Relaxed point defects in NbLiO3 (R3c)

Each is one defect in a periodic cell, named by the atoms that it adds and removes. Nearby atoms may have rearranged, and its site needn't be the most stable one. Unless it was free, the lattice is the bulk crystal's, which may come from another functional.

O in place of one Li atom (Li15Nb16O49, charge -3), loosely relaxed in r2SCAN:
80
Lattice="-5.1375 -8.8984 0 -10.275 0 0 -5.1375 -2.9661 -9.2571" pbc="T T T"
Nb -12.803 -7.411 -9.252
O -16.099 -10.353 -8.377
O -13.847 -8.828 -8.419
O -8.743 -8.756 -8.445
O -16.313 -7.613 -8.448
O -13.535 -5.88 -8.379
O -8.398 -5.855 -8.42
O -6.113 -4.352 -8.388
O -11.238 -4.327 -8.383
O -13.72 -3.162 -8.415
O -8.58 -3.135 -8.398
O -10.971 -10.399 -8.313
O -11.232 -7.714 -8.15
Li -17.979 -10.324 -7.696
Li -15.433 -5.988 -7.692
Li -10.288 -5.97 -7.71
Li -12.879 -10.363 -7.532
Nb -15.391 -8.888 -6.966
Nb -12.853 -4.452 -6.962
Nb -7.707 -4.452 -6.97
Nb -10.272 -8.94 -6.89
O -9.078 -10.271 -6.228
O -14.377 -10.186 -6.066
O -17.042 -9.069 -6.068
O -14.724 -7.33 -6.081
O -11.854 -5.837 -6.084
O -6.717 -5.819 -6.077
O -14.494 -4.664 -6.074
O -9.404 -4.684 -6.122
O -12.104 -2.962 -6.056
O -11.918 -9.141 -5.978
O -9.546 -7.415 -6.012
O -7.132 -2.936 -6.037
Li -10.215 -2.872 -5.429
Li -12.862 -7.499 -5.338
Li -7.659 -7.456 -5.328
Nb -10.285 -5.927 -4.651
Nb -5.135 -5.874 -4.659
Nb -2.653 -1.537 -4.672
Nb -7.528 -1.58 -4.484
O -5.576 -1.517 -4.104
O -8.919 -2.95 -4.01
O -13.479 -8.851 -3.774
O -8.344 -8.84 -3.775
O -11.255 -7.308 -3.767
O -6.112 -7.281 -3.777
O -13.747 -6.105 -3.764
O -11.202 -1.646 -3.79
O -8.601 -6.094 -3.747
O -11.018 -4.473 -3.712
O -5.881 -4.437 -3.676
O -3.467 -2.892 -3.674
Li -15.404 -8.909 -3.136
Li -10.179 -8.831 -3.065
Li -7.806 -4.367 -3.073
Li -12.871 -4.457 -2.957
O -7.18 -2.166 -2.616
Nb -5.264 -2.818 -2.501
Nb -10.23 -2.915 -2.426
Nb -12.856 -7.427 -2.347
Nb -7.683 -7.411 -2.336
O -9.375 -7.573 -1.472
O -12.126 -5.902 -1.471
O -4.023 -4.276 -1.521
O -9.139 -4.243 -1.499
O -11.856 -3.133 -1.453
O -9.605 -1.388 -1.487
O -4.472 -1.368 -1.491
O -6.719 -8.797 -1.442
O -11.861 -8.721 -1.395
O -14.528 -7.569 -1.439
O -6.983 -5.96 -1.376
O -6.357 -3.439 -0.981
Li -7.686 -1.507 -0.859
Li -5.084 -5.789 -0.785
Li -2.58 -1.516 -0.768
Li -10.257 -5.861 -0.677
Nb -2.633 -4.432 -0.103
Nb -10.264 -8.905 -0.023
Nb -5.143 -8.899 -0.01

O in place of one Li atom (Li15Nb16O49, charge +2, atomic moments summing to 0.9 μB), loosely relaxed in r2SCAN:
80
Lattice="-5.1375 -8.8984 0 -10.275 0 0 -5.1375 -2.9661 -9.2571" pbc="T T T"
Nb -10.216 -2.982 -9.251
Nb -10.276 -11.844 -9.239
O -16.047 -10.332 -8.379
O -10.98 -10.286 -8.377
O -13.85 -8.758 -8.353
O -11.183 -7.516 -8.399
O -13.52 -5.877 -8.396
O -11.262 -4.306 -8.377
O -6.115 -4.326 -8.353
O -8.69 -8.825 -8.272
O -16.33 -7.609 -8.307
O -8.432 -5.926 -8.329
O -13.753 -3.13 -8.33
O -8.55 -3.131 -8.303
Li -17.881 -10.425 -7.693
Li -12.89 -10.346 -7.69
Li -10.346 -5.859 -7.673
Li -15.378 -5.959 -7.589
Nb -10.478 -8.686 -7.088
Nb -7.751 -4.652 -7.096
Nb -12.835 -4.46 -6.957
Nb -15.423 -8.947 -6.888
O -14.338 -10.311 -6.062
O -17.148 -9.178 -6.073
O -11.751 -5.795 -6.097
O -14.432 -4.859 -6.079
O -6.684 -2.707 -6.108
O -9.74 -10.53 -5.993
O -11.99 -8.983 -6.013
O -14.756 -7.454 -5.984
O -9.571 -7.42 -6.037
O -6.679 -5.779 -6.042
O -9.294 -4.593 -6.012
O -12.234 -2.896 -6.03
O -5.337 -2.758 -5.782
Li -7.697 -7.484 -5.301
Li -12.868 -7.308 -5.3
Li -10.211 -2.989 -5.336
Nb -10.275 -5.924 -4.605
Nb -5.129 -5.906 -4.579
Nb -12.778 -1.548 -4.55
Nb -12.874 -10.283 -4.525
O -8.405 -8.884 -3.783
O -6.141 -7.31 -3.751
O -13.598 -8.798 -3.669
O -11.279 -7.274 -3.722
O -13.721 -6.102 -3.704
O -8.591 -6.126 -3.745
O -10.946 -4.379 -3.728
O -5.827 -4.423 -3.661
O -3.51 -2.853 -3.651
O -8.682 -2.828 -3.745
O -11.129 -1.638 -3.688
O -6.103 -1.583 -3.614
Li -7.708 -4.449 -3.075
Li -10.254 -8.868 -2.999
Li -15.45 -8.845 -2.951
Li -12.836 -4.458 -3.001
Nb -12.841 -7.428 -2.286
Nb -7.695 -7.42 -2.337
Nb -5.142 -2.967 -2.308
Nb -10.285 -2.945 -2.285
O -11.844 -8.752 -1.399
O -6.683 -8.779 -1.443
O -14.511 -7.578 -1.391
O -9.37 -7.626 -1.438
O -12.134 -5.871 -1.377
O -7.036 -5.899 -1.407
O -9.301 -4.379 -1.444
O -4.138 -4.322 -1.369
O -11.915 -3.153 -1.367
O -6.816 -3.158 -1.417
O -9.572 -1.437 -1.392
O -4.431 -1.445 -1.382
Li -5.174 -5.934 -0.812
Li -2.531 -1.483 -0.818
Li -10.263 -6.009 -0.669
Li -7.669 -1.474 -0.689
Nb -7.841 -4.438 -0.089
Nb -12.826 -4.591 -0.004

O in place of one Li atom (Li15Nb16O49, charge -2, atomic moments summing to 0.9 μB), loosely relaxed in r2SCAN:
80
Lattice="-5.1375 -8.8984 0 -10.275 0 0 -5.1375 -2.9661 -9.2571" pbc="T T T"
Nb -12.83 -7.423 -9.246
O -16.091 -10.349 -8.37
O -13.857 -8.838 -8.398
O -8.726 -8.775 -8.43
O -16.322 -7.611 -8.425
O -13.543 -5.893 -8.37
O -8.402 -5.866 -8.402
O -6.118 -4.352 -8.398
O -11.251 -4.336 -8.409
O -13.714 -3.161 -8.409
O -8.575 -3.141 -8.4
O -10.951 -10.391 -8.346
O -11.209 -7.693 -8.225
Li -17.977 -10.354 -7.677
Li -15.429 -5.973 -7.672
Li -10.3 -5.965 -7.701
Li -12.861 -10.372 -7.584
Nb -12.857 -4.455 -6.963
Nb -7.704 -4.447 -6.968
Nb -15.385 -8.898 -6.95
Nb -10.269 -8.936 -6.923
O -9.131 -10.263 -6.172
O -17.052 -9.084 -6.067
O -14.733 -7.346 -6.068
O -11.84 -5.833 -6.099
O -6.715 -5.815 -6.083
O -14.495 -4.676 -6.082
O -9.392 -4.666 -6.103
O -12.109 -2.956 -6.067
O -7.114 -2.92 -6.053
O -14.395 -10.215 -6.038
O -11.944 -9.143 -6.042
O -9.564 -7.411 -6.03
Li -12.856 -7.469 -5.352
Li -10.218 -2.922 -5.368
Li -7.672 -7.448 -5.328
Nb -10.283 -5.93 -4.66
Nb -5.146 -5.859 -4.658
Nb -12.888 -1.534 -4.676
Nb -7.605 -1.551 -4.577
O -5.616 -1.432 -4.072
O -8.843 -2.94 -3.931
O -8.339 -8.858 -3.773
O -13.496 -8.836 -3.805
O -11.275 -7.296 -3.779
O -6.119 -7.272 -3.778
O -13.759 -6.087 -3.761
O -8.608 -6.122 -3.753
O -11.175 -1.666 -3.78
O -10.996 -4.454 -3.729
O -5.897 -4.4 -3.704
O -3.464 -2.896 -3.686
Li -15.405 -8.905 -3.118
Li -7.8 -4.447 -3.057
Li -10.192 -8.783 -3.017
Li -12.857 -4.469 -2.954
O -6.987 -1.944 -2.695
Nb -5.165 -2.878 -2.473
Nb -12.862 -7.41 -2.358
Nb -10.258 -2.94 -2.392
Nb -7.673 -7.43 -2.333
O -6.693 -8.818 -1.458
O -14.53 -7.592 -1.456
O -9.368 -7.592 -1.472
O -12.156 -5.875 -1.473
O -9.188 -4.285 -1.488
O -4.076 -4.276 -1.49
O -9.556 -1.428 -1.476
O -4.461 -1.393 -1.472
O -11.843 -8.674 -1.394
O -6.998 -5.97 -1.377
O -11.885 -3.135 -1.435
O -6.514 -3.418 -1.108
Li -5.105 -5.842 -0.758
Li -7.632 -1.496 -0.811
Li -10.272 -5.901 -0.689
Li -2.573 -1.504 -0.741
Nb -2.616 -4.443 -0.063
Nb -10.261 -8.902 -0.019
Nb -10.266 -0.014 -0.015

O in place of one Nb atom (Li16Nb15O49, charge +1, atomic moments summing to 1.6 μB), loosely relaxed in r2SCAN:
80
Lattice="-5.1375 -8.8984 0 -10.275 0 0 -5.1375 -2.9661 -9.2571" pbc="T T T"
Nb -17.964 -7.424 -9.23
O -15.212 -3.176 -8.762
O -5.582 -4.252 -8.45
O -11.155 -9.954 -8.385
O -13.507 -5.86 -8.409
O -8.276 -5.791 -8.36
O -11.315 -4.31 -8.357
O -8.569 -3.188 -8.393
O -13.944 -3.135 -8.405
O -16.105 -10.331 -8.337
O -13.856 -8.783 -8.346
O -8.683 -8.712 -8.302
O -16.287 -7.595 -8.347
O -11.185 -7.581 -8.332
Li -10.236 -5.951 -7.697
Li -12.902 -10.41 -7.639
Li -17.983 -10.278 -7.57
Li -15.315 -6.038 -7.55
Nb -15.423 -8.904 -6.912
Nb -10.309 -8.873 -6.869
Nb -12.793 -4.58 -6.906
Nb -7.848 -4.408 -6.875
O -9.328 -10.297 -6.126
O -17.112 -9.082 -6.053
O -14.733 -7.357 -6.054
O -9.569 -7.255 -6.077
O -6.69 -5.741 -6.121
O -14.524 -4.629 -6.091
O -12.239 -2.921 -6.141
O -7.005 -2.868 -6.129
O -14.411 -10.264 -6.05
O -11.873 -5.885 -5.999
O -9.457 -4.551 -6.008
O -11.938 -9.004 -5.921
Li -7.675 -7.397 -5.341
Li -5.159 -2.99 -5.327
Li -10.359 -2.913 -5.344
Li -12.903 -7.433 -5.221
Nb -12.854 -10.35 -4.595
Nb -10.244 -6.042 -4.576
Nb -5.163 -5.938 -4.628
Nb -2.591 -1.489 -4.624
O -8.455 -8.844 -3.787
O -6.166 -7.291 -3.765
O -13.739 -6.12 -3.777
O -8.581 -6.067 -3.753
O -11.022 -4.423 -3.763
O -3.586 -2.86 -3.756
O -11.207 -1.719 -3.787
O -13.53 -8.84 -3.708
O -11.236 -7.332 -3.688
O -5.823 -4.399 -3.74
O -8.702 -2.871 -3.735
O -6.046 -1.676 -3.731
Li -10.301 -8.929 -2.967
Li -12.929 -4.496 -3.046
Li -7.675 -4.453 -2.993
Li -15.43 -8.916 -2.715
Nb -10.339 -3.15 -2.394
Nb -7.684 -7.486 -2.291
Nb -12.911 -7.393 -2.25
Nb -5.137 -2.979 -2.308
O -9.355 -1.535 -1.723
O -6.795 -8.856 -1.527
O -14.534 -7.499 -1.492
O -9.407 -7.614 -1.406
O -7.032 -5.888 -1.405
O -12.157 -5.816 -1.414
O -9.307 -4.395 -1.419
O -4.11 -4.295 -1.4
O -6.813 -3.2 -1.438
O -4.498 -1.428 -1.417
O -11.9 -8.777 -1.342
O -11.889 -3.043 -1.347
Li -10.296 -5.968 -0.671
Li -5.141 -6.041 -0.67
Li -7.637 -1.56 -0.744
Li -2.597 -1.431 -0.727
Nb -10.29 -8.872 -0.012
Nb -7.713 -4.517 -0.022

O in place of one Nb atom (Li16Nb15O49, charge +3, atomic moments summing to 3.3 μB), loosely relaxed in r2SCAN:
80
Lattice="-5.1375 -8.8984 0 -10.275 0 0 -5.1375 -2.9661 -9.2571" pbc="T T T"
Nb -15.431 -11.838 -9.239
Nb -17.954 -7.412 -9.237
Nb -12.86 -7.446 -9.239
O -5.133 -2.964 -8.618
O -10.936 -10.673 -8.375
O -13.841 -8.79 -8.355
O -8.718 -8.769 -8.374
O -11.16 -7.707 -8.371
O -16.292 -7.593 -8.355
O -13.508 -5.861 -8.369
O -8.305 -5.821 -8.358
O -11.365 -4.28 -8.37
O -5.827 -4.132 -8.364
O -8.59 -3.17 -8.379
O -14.046 -2.983 -8.371
O -16.102 -10.318 -8.346
Li -10.276 -5.935 -7.811
Li -12.921 -10.408 -7.584
Li -17.971 -10.296 -7.584
Li -15.346 -5.985 -7.588
Nb -15.416 -8.895 -6.905
Nb -10.198 -8.837 -6.887
Nb -12.83 -4.55 -6.886
Nb -7.803 -4.402 -6.888
O -14.398 -10.257 -6.056
O -9.281 -10.265 -6.069
O -11.903 -9.123 -6.124
O -14.735 -7.342 -6.052
O -6.689 -5.741 -6.13
O -14.518 -4.62 -6.06
O -12.221 -2.926 -6.124
O -7.014 -2.908 -6.063
O -17.098 -9.087 -6.049
O -9.523 -7.324 -6.012
O -11.856 -5.889 -6.013
O -9.446 -4.579 -6.009
Li -12.89 -7.499 -5.352
Li -7.618 -7.411 -5.356
Li -10.319 -2.881 -5.355
Li -5.136 -2.961 -5.313
Nb -12.822 -10.356 -4.621
Nb -10.28 -5.933 -4.623
Nb -5.182 -5.924 -4.627
Nb -12.833 -1.523 -4.623
O -13.458 -8.795 -3.803
O -6.21 -7.26 -3.81
O -11.158 -1.749 -3.809
O -8.368 -8.866 -3.697
O -11.212 -7.329 -3.728
O -13.77 -6.121 -3.699
O -8.599 -6.048 -3.731
O -11.016 -4.428 -3.715
O -5.828 -4.389 -3.726
O -3.562 -2.857 -3.736
O -8.69 -2.821 -3.706
O -6.019 -1.661 -3.736
Li -10.222 -8.977 -2.993
Li -12.942 -4.46 -2.99
Li -7.67 -4.367 -2.99
Li -15.412 -8.892 -2.903
Nb -12.715 -7.375 -2.352
Nb -7.81 -7.321 -2.356
Nb -10.31 -3.094 -2.353
Nb -5.14 -2.963 -2.317
O -6.841 -8.941 -1.707
O -14.6 -7.396 -1.709
O -9.384 -1.447 -1.703
O -9.442 -7.58 -1.429
O -12.118 -5.832 -1.43
O -9.26 -4.38 -1.434
O -4.081 -4.272 -1.414
O -6.795 -3.217 -1.407
O -4.525 -1.402 -1.409
O -11.951 -8.758 -1.34
O -6.99 -5.972 -1.344
O -11.881 -3.061 -1.334
Li -5.095 -5.889 -0.724
Li -7.693 -1.538 -0.715
Li -2.63 -1.464 -0.725
Li -10.276 -5.927 -0.625

O in place of one Nb atom (Li16Nb15O49, charge -1), loosely relaxed in r2SCAN:
80
Lattice="-5.1375 -8.8984 0 -10.275 0 0 -5.1375 -2.9661 -9.2571" pbc="T T T"
O -15.295 -3.111 -8.737
O -16.106 -10.321 -8.357
O -13.838 -8.783 -8.355
O -16.271 -7.579 -8.364
O -11.191 -7.551 -8.363
O -13.528 -5.849 -8.385
O -8.252 -5.784 -8.394
O -11.334 -4.285 -8.359
O -8.59 -3.159 -8.394
O -11.042 -10.122 -8.331
O -8.659 -8.703 -8.327
O -5.721 -4.142 -8.316
O -14.029 -3.077 -8.309
Li -12.832 -10.414 -7.669
Li -17.997 -10.288 -7.589
Li -15.341 -5.983 -7.559
Li -10.229 -5.979 -7.637
Nb -15.412 -8.905 -6.932
Nb -10.335 -8.946 -6.945
Nb -12.825 -4.557 -6.902
Nb -7.812 -4.411 -6.912
O -14.428 -10.268 -6.057
O -9.291 -10.29 -6.093
O -17.098 -9.075 -6.066
O -14.733 -7.359 -6.053
O -9.613 -7.287 -6.111
O -6.691 -5.749 -6.11
O -9.43 -4.587 -6.063
O -12.216 -2.915 -6.126
O -7.002 -2.88 -6.118
O -11.966 -9.035 -5.97
O -11.878 -5.869 -6.025
O -14.505 -4.64 -6.027
Li -7.738 -7.397 -5.355
Li -10.33 -2.979 -5.279
Li -5.149 -2.984 -5.32
Li -12.872 -7.442 -5.238
Nb -10.26 -6.018 -4.587
Nb -5.149 -5.952 -4.608
Nb -7.725 -1.482 -4.605
Nb -2.576 -1.488 -4.627
O -8.438 -8.845 -3.793
O -6.15 -7.297 -3.754
O -13.721 -6.111 -3.773
O -8.572 -6.105 -3.777
O -10.973 -4.431 -3.801
O -8.688 -2.914 -3.818
O -11.184 -1.703 -3.785
O -13.533 -8.865 -3.703
O -11.252 -7.347 -3.721
O -5.825 -4.407 -3.731
O -3.568 -2.852 -3.745
O -6.04 -1.685 -3.743
Li -10.295 -8.929 -3.002
Li -7.71 -4.485 -3.005
Li -12.812 -4.448 -3.03
Li -15.407 -8.919 -2.554
Nb -7.693 -7.47 -2.292
Nb -12.906 -7.411 -2.27
Nb -10.245 -2.971 -2.321
Nb -5.141 -2.99 -2.303
O -9.477 -1.53 -1.56
O -6.831 -8.842 -1.522
O -14.517 -7.484 -1.498
O -11.885 -8.789 -1.368
O -9.425 -7.6 -1.429
O -12.136 -5.851 -1.418
O -7.03 -5.881 -1.409
O -9.27 -4.378 -1.44
O -4.144 -4.316 -1.399
O -6.817 -3.151 -1.431
O -11.941 -3.127 -1.429
O -4.48 -1.438 -1.417
Li -7.745 -1.506 -0.756
Li -10.269 -5.935 -0.725
Li -2.552 -1.469 -0.748
Li -5.196 -6.114 -0.615
Nb -10.3 -8.879 -0.025
Nb -12.803 -4.453 -0.019
Nb -7.713 -4.483 -0.027

O in place of one Nb atom (Li16Nb15O49, charge -3), loosely relaxed in r2SCAN:
80
Lattice="-5.1375 -8.8984 0 -10.275 0 0 -5.1375 -2.9661 -9.2571" pbc="T T T"
Nb -12.796 -7.434 -9.249
O -13.846 -8.782 -8.369
O -8.663 -8.737 -8.368
O -16.284 -7.606 -8.377
O -11.137 -7.368 -8.361
O -8.251 -5.812 -8.402
O -11.332 -4.28 -8.356
O -13.93 -3.364 -8.382
O -8.588 -3.148 -8.385
O -16.122 -10.347 -8.349
O -11.156 -9.903 -8.347
O -13.541 -5.95 -8.33
O -5.927 -4.442 -8.337
O -5.104 -3.204 -8.229
Li -18.141 -10.457 -7.685
Li -12.852 -10.392 -7.7
Li -15.356 -6.007 -7.613
Li -10.186 -5.889 -7.581
Nb -10.377 -8.939 -7.017
Nb -15.43 -8.911 -6.946
Nb -12.864 -4.501 -6.912
Nb -7.664 -4.427 -6.939
O -14.42 -10.268 -6.072
O -9.277 -10.255 -6.112
O -17.095 -9.048 -6.051
O -9.594 -7.251 -6.114
O -9.355 -4.591 -6.117
O -12.204 -2.908 -6.1
O -6.977 -2.874 -6.105
O -14.741 -7.373 -6.047
O -11.885 -5.849 -6.041
O -6.722 -5.814 -6.012
O -14.528 -4.649 -6.009
O -11.966 -9.005 -5.931
Li -5.113 -2.945 -5.435
Li -12.853 -7.399 -5.255
Li -7.765 -7.405 -5.348
Li -10.305 -3.008 -5.304
Nb -10.239 -6.017 -4.666
Nb -12.858 -10.352 -4.618
Nb -7.739 -10.361 -4.645
Nb -5.151 -5.96 -4.59
O -10.949 -4.409 -3.854
O -8.454 -8.824 -3.782
O -13.706 -6.102 -3.775
O -8.574 -6.099 -3.776
O -8.675 -2.907 -3.84
O -3.59 -2.841 -3.764
O -11.208 -1.695 -3.806
O -13.538 -8.855 -3.702
O -11.241 -7.314 -3.74
O -6.122 -7.315 -3.716
O -5.833 -4.421 -3.709
O -6.04 -1.675 -3.737
Li -12.792 -4.421 -3.063
Li -10.307 -8.901 -3.007
Li -7.718 -4.482 -2.982
Li -15.415 -8.901 -2.506
Nb -10.244 -3.007 -2.36
Nb -12.868 -7.405 -2.281
Nb -7.712 -7.443 -2.296
Nb -5.153 -2.971 -2.303
O -9.527 -1.532 -1.616
O -6.834 -8.805 -1.52
O -14.481 -7.487 -1.496
O -11.957 -3.17 -1.478
O -11.864 -8.798 -1.395
O -9.428 -7.582 -1.416
O -12.109 -5.86 -1.42
O -7.014 -5.857 -1.44
O -9.257 -4.368 -1.446
O -4.148 -4.323 -1.423
O -6.831 -3.125 -1.437
O -4.466 -1.439 -1.414
Li -10.243 -5.91 -0.704
Li -7.918 -1.377 -0.661
Li -5.201 -6.159 -0.646
Li -2.256 -1.45 -0.618
Nb -10.278 -8.901 -0.016
Nb -12.823 -4.453 -0.04

O in place of one Nb atom (Li16Nb15O49, charge -5), loosely relaxed in r2SCAN:
80
Lattice="-5.1375 -8.8984 0 -10.275 0 0 -5.1375 -2.9661 -9.2571" pbc="T T T"
Nb -10.273 -3.017 -9.249
O -11.314 -10.002 -8.641
O -8.709 -8.819 -8.451
O -13.855 -8.757 -8.393
O -16.33 -7.622 -8.365
O -11.191 -7.487 -8.357
O -13.562 -5.904 -8.369
O -11.132 -4.408 -8.352
O -8.596 -3.14 -8.37
O -16.093 -10.354 -8.344
O -8.495 -5.978 -8.347
O -6.282 -4.587 -8.327
O -13.397 -3.211 -8.336
O -10.454 -10.851 -7.834
Li -18.067 -10.408 -7.736
Li -15.394 -5.915 -7.687
Li -12.924 -10.405 -7.65
Li -10.284 -5.95 -7.539
Nb -10.347 -8.999 -7.102
Nb -7.562 -4.493 -7.024
Nb -12.9 -4.347 -6.998
Nb -15.419 -8.904 -6.945
O -14.414 -10.285 -6.084
O -11.966 -9.128 -6.072
O -9.593 -7.46 -6.092
O -14.695 -7.376 -6.069
O -11.831 -5.851 -6.114
O -9.39 -4.699 -6.109
O -14.568 -4.604 -6.061
O -9.157 -10.2 -5.957
O -17.04 -9.04 -6.01
O -6.728 -5.891 -5.974
O -7.036 -2.95 -6.013
O -12.099 -2.944 -5.94
Li -5.133 -2.9 -5.487
Li -12.773 -7.392 -5.344
Li -7.799 -7.432 -5.294
Li -10.239 -3.073 -5.316
Nb -10.278 -5.951 -4.78
Nb -15.412 -5.942 -4.633
Nb -7.711 -1.513 -4.636
Nb -2.583 -1.502 -4.617
O -13.513 -8.886 -3.753
O -11.272 -7.336 -3.824
O -8.603 -6.159 -3.808
O -13.692 -6.087 -3.807
O -10.938 -4.436 -3.782
O -8.679 -2.913 -3.793
O -6.014 -1.676 -3.756
O -8.395 -8.843 -3.727
O -6.075 -7.284 -3.702
O -5.823 -4.41 -3.717
O -3.543 -2.872 -3.697
O -11.14 -1.663 -3.734
Li -10.285 -8.867 -3.045
Li -12.79 -4.473 -3.049
Li -7.75 -4.536 -3.047
Li -15.406 -8.904 -2.535
Nb -12.805 -7.41 -2.342
Nb -7.722 -7.426 -2.309
Nb -10.284 -2.958 -2.341
Nb -5.144 -2.967 -2.31
O -14.435 -7.515 -1.567
O -6.801 -8.772 -1.534
O -12.108 -5.866 -1.45
O -7.031 -5.8 -1.485
O -9.529 -1.53 -1.538
O -11.804 -8.809 -1.449
O -9.404 -7.572 -1.41
O -9.288 -4.358 -1.447
O -4.177 -4.366 -1.444
O -11.991 -3.162 -1.432
O -6.817 -3.093 -1.426
O -4.426 -1.445 -1.437
Li -5.157 -6.118 -0.822
Li -10.26 -5.93 -0.716
Li -2.228 -1.379 -0.622
Li -7.924 -1.263 -0.641
Nb -7.707 -4.424 -0.029
Nb -2.592 -4.436 -0.026

O in place of one Nb atom (Li16Nb15O49, charge +2, atomic moments summing to 0.8 μB), loosely relaxed in r2SCAN:
80
Lattice="-5.1375 -8.8984 0 -10.275 0 0 -5.1375 -2.9661 -9.2571" pbc="T T T"
Nb -12.853 -7.432 -9.227
Nb -7.693 -7.41 -9.214
Nb -10.272 -2.976 -9.218
O -15.294 -3.191 -8.715
O -11.11 -10.006 -8.402
O -16.282 -7.605 -8.351
O -11.173 -7.583 -8.353
O -13.527 -5.876 -8.361
O -8.274 -5.793 -8.357
O -5.717 -4.273 -8.368
O -13.966 -3.184 -8.364
O -8.545 -3.156 -8.398
O -16.09 -10.337 -8.34
O -13.843 -8.781 -8.342
O -8.67 -8.743 -8.327
O -11.32 -4.301 -8.344
Li -10.232 -5.955 -7.712
Li -12.867 -10.388 -7.639
Li -17.992 -10.337 -7.607
Li -15.357 -6.018 -7.557
Nb -15.421 -8.911 -6.903
Nb -10.298 -8.916 -6.894
Nb -12.856 -4.533 -6.89
Nb -7.782 -4.388 -6.888
O -9.312 -10.286 -6.073
O -17.109 -9.098 -6.051
O -9.578 -7.274 -6.084
O -6.695 -5.741 -6.098
O -12.223 -2.917 -6.115
O -6.985 -2.865 -6.097
O -14.401 -10.262 -6.043
O -11.934 -9.026 -5.96
O -14.757 -7.354 -6.034
O -11.877 -5.866 -6.001
O -14.511 -4.638 -6.004
O -9.408 -4.558 -6.007
Li -7.67 -7.413 -5.402
Li -12.927 -7.455 -5.296
Li -5.148 -2.98 -5.296
Li -10.321 -2.908 -5.337
Nb -10.276 -6.001 -4.678
Nb -12.843 -10.35 -4.599
Nb -5.194 -5.946 -4.604
Nb -12.836 -1.519 -4.619
O -6.207 -7.289 -3.788
O -8.6 -6.079 -3.754
O -10.996 -4.443 -3.766
O -11.17 -1.737 -3.805
O -8.396 -8.863 -3.71
O -13.493 -8.819 -3.738
O -11.232 -7.328 -3.702
O -13.769 -6.138 -3.691
O -5.83 -4.397 -3.711
O -8.693 -2.855 -3.72
O -3.573 -2.855 -3.725
O -6.036 -1.678 -3.714
Li -10.238 -8.986 -2.98
Li -12.925 -4.471 -3.012
Li -7.676 -4.389 -2.986
Li -15.418 -8.922 -2.845
Nb -7.816 -7.315 -2.359
Nb -10.324 -3.15 -2.383
Nb -12.72 -7.391 -2.322
Nb -5.146 -2.982 -2.288
O -6.86 -8.934 -1.702
O -14.597 -7.42 -1.679
O -9.395 -1.509 -1.721
O -9.441 -7.583 -1.423
O -7.011 -5.927 -1.391
O -12.126 -5.841 -1.412
O -9.278 -4.406 -1.431
O -4.098 -4.294 -1.396
O -6.821 -3.195 -1.415
O -11.895 -3.08 -1.371
O -4.512 -1.407 -1.409
O -11.934 -8.768 -1.323
Li -7.716 -1.536 -0.708
Li -2.592 -1.474 -0.706
Li -5.137 -5.996 -0.642
Li -10.279 -5.943 -0.609

O in place of one Nb atom (Li16Nb15O49, charge +4, atomic moments summing to 2.5 μB), loosely relaxed in r2SCAN:
80
Lattice="-5.1375 -8.8984 0 -10.275 0 0 -5.1375 -2.9661 -9.2571" pbc="T T T"
Nb -15.419 -11.833 -9.246
Nb -17.952 -7.409 -9.242
Nb -12.855 -7.435 -9.249
O -5.134 -2.968 -8.598
O -10.932 -10.684 -8.39
O -8.723 -8.774 -8.381
O -11.157 -7.69 -8.364
O -16.293 -7.599 -8.355
O -13.511 -5.853 -8.374
O -8.307 -5.824 -8.353
O -11.365 -4.269 -8.356
O -5.824 -4.127 -8.375
O -8.592 -3.172 -8.376
O -14.057 -2.987 -8.385
O -16.098 -10.31 -8.347
O -13.834 -8.779 -8.341
Li -10.269 -5.924 -7.89
Li -12.915 -10.414 -7.576
Li -17.974 -10.306 -7.595
Li -15.361 -5.991 -7.593
Nb -15.424 -8.913 -6.916
Nb -10.184 -8.806 -6.901
Nb -12.822 -4.576 -6.894
Nb -7.813 -4.411 -6.882
O -14.4 -10.263 -6.056
O -9.278 -10.262 -6.067
O -17.106 -9.094 -6.05
O -11.886 -9.134 -6.131
O -6.687 -5.74 -6.127
O -14.527 -4.624 -6.068
O -12.25 -2.928 -6.127
O -7.019 -2.907 -6.067
O -14.744 -7.349 -6.048
O -9.516 -7.319 -5.998
O -11.862 -5.896 -5.997
O -9.446 -4.576 -5.992
Li -12.887 -7.512 -5.346
Li -7.618 -7.408 -5.349
Li -5.139 -2.957 -5.327
Li -10.32 -2.887 -5.339
Nb -12.835 -10.371 -4.621
Nb -10.277 -5.93 -4.608
Nb -5.174 -5.936 -4.629
Nb -12.836 -1.508 -4.607
O -13.446 -8.801 -3.807
O -6.213 -7.255 -3.803
O -11.157 -1.748 -3.811
O -8.369 -8.861 -3.688
O -11.211 -7.327 -3.719
O -13.773 -6.126 -3.704
O -8.598 -6.051 -3.717
O -11.015 -4.425 -3.708
O -5.83 -4.385 -3.724
O -3.563 -2.856 -3.734
O -8.692 -2.823 -3.697
O -6.014 -1.675 -3.747
Li -10.227 -8.97 -3
Li -12.941 -4.466 -2.998
Li -7.676 -4.364 -2.994
Li -15.406 -8.897 -2.897
Nb -12.707 -7.378 -2.352
Nb -7.804 -7.311 -2.347
Nb -10.319 -3.097 -2.347
Nb -5.134 -2.954 -2.312
O -6.836 -8.936 -1.702
O -14.598 -7.406 -1.716
O -9.391 -1.45 -1.706
O -9.438 -7.575 -1.418
O -12.125 -5.831 -1.43
O -9.257 -4.379 -1.427
O -4.083 -4.27 -1.416
O -6.794 -3.211 -1.399
O -4.522 -1.396 -1.407
O -11.947 -8.757 -1.335
O -6.981 -5.966 -1.332
O -11.885 -3.057 -1.325
Li -5.082 -5.894 -0.736
Li -7.697 -1.533 -0.733
Li -2.627 -1.458 -0.726
Li -10.282 -5.92 -0.636
